Relaxed structures: R-3m KLaO2(10-14) on Fm-3m SrO(100)

1 cell of KLaO2(10-14) on 2 of SrO(100), with [1-210] along [011]; the film is strained by −1.7% and −3.0% in the plane and +2.1% along its normal. The learned potential PET-MAD placed the film on the substrate, for up to three pairs of terminations. DFT then relaxed up to 6 Å on each side of the interface, with the rest of the substrate held and the rest of the film rigid, and the same atoms of each slab alone.

The interface (7 K, 7 La, 28 O and 14 Sr atoms), relaxed in r2SCAN+rVV10:
56
Lattice="3.6408 0 0 0 7.2816 0 0 0 48" pbc="T T F"
Sr 3.64 0 6.878
O 1.819 1.816 6.949
Sr 3.64 3.641 6.878
O 1.819 5.457 6.949
O 3.639 0.001 9.429
Sr 1.821 1.822 9.428
O 3.639 3.642 9.429
Sr 1.821 5.463 9.428
Sr 0 0 12.009
O 1.82 1.82 12.009
Sr 0 3.641 12.009
O 1.82 5.461 12.009
O 0 0 14.584
Sr 1.82 1.82 14.584
O 0 3.641 14.584
Sr 1.82 5.461 14.584
Sr 0 0 17.158
O 1.82 1.82 17.158
Sr 0 3.641 17.158
O 1.82 5.461 17.158
O 0.001 0.014 19.722
Sr 1.822 1.824 19.741
O 0.002 3.627 19.742
Sr 1.822 5.455 19.709
O 1.823 5.448 22.2
Sr 0.003 3.69 22.324
Sr 0.002 7.219 22.28
O 1.823 1.839 22.368
O 0.004 0.232 24.774
La 1.824 1.749 24.875
O 0.004 3.399 24.999
K 1.825 5.485 24.961
O 1.825 2.028 27.335
La 0.004 3.595 27.532
K 0.007 7.243 27.581
O 1.825 5.174 27.783
O 0.006 3.77 30.002
K 1.825 1.717 30.235
La 1.825 5.354 30.231
O 0.003 6.942 30.461
O 1.826 5.544 32.691
K 0.004 3.491 32.924
La 0.004 7.128 32.921
O 1.823 1.434 33.15
O 0.006 0.036 35.381
La 1.825 1.62 35.61
K 1.825 5.265 35.614
O 0.003 3.207 35.84
O 1.828 1.781 38.048
La 0.002 3.334 38.334
K 0.008 7.011 38.279
O 1.825 4.945 38.574
O 0.009 3.547 40.719
La 1.823 5.199 40.926
O 0.006 6.66 41.002
K 1.833 1.462 41.139

The strained slab of R-3m KLaO2(10-14) alone (7 K, 7 La and 14 O atoms), relaxed in r2SCAN+rVV10:
28
Lattice="3.6408 0 0 0 7.2816 0 0 0 30.24" pbc="T T F"
K 1.829 5.48 6.949
O 0.008 0.29 7.031
La 1.828 1.761 7.118
O 0.008 3.397 7.299
O 1.828 1.998 9.452
La 0.008 3.616 9.711
K 0.009 7.229 9.767
O 1.829 5.169 9.97
O 0.009 3.751 12.201
K 1.829 1.698 12.435
La 1.828 5.336 12.431
O 0.007 6.923 12.66
O 1.83 5.525 14.891
K 0.008 3.472 15.124
La 0.008 7.109 15.12
O 1.827 1.415 15.35
O 0.009 0.017 17.581
La 1.828 1.601 17.81
K 1.829 5.246 17.814
O 0.007 3.189 18.039
O 1.831 1.762 20.248
La 0.006 3.316 20.533
K 0.012 6.992 20.479
O 1.829 4.927 20.773
O 0.012 3.528 22.919
La 1.826 5.18 23.125
O 0.009 6.642 23.201
K 1.837 1.443 23.339
